Relaxed crystal structures

SrAuBi (P-6m2), relaxed in r2SCAN:
{"group": "P-6m2", "cell": {"a": 4.813, "c": 4.587}, "sites": [["Sr", "1b", 0, 0, 0.5], ["Au", "1c", "1/3", "2/3", 0], ["Bi", "1e", "2/3", "1/3", 0]]}

BaAgBi (P-6m2), relaxed in r2SCAN:
{"group": "P-6m2", "cell": {"a": 4.933, "c": 4.832}, "sites": [["Ba", "1b", 0, 0, 0.5], ["Ag", "1c", "1/3", "2/3", 0], ["Bi", "1e", "2/3", "1/3", 0]]}
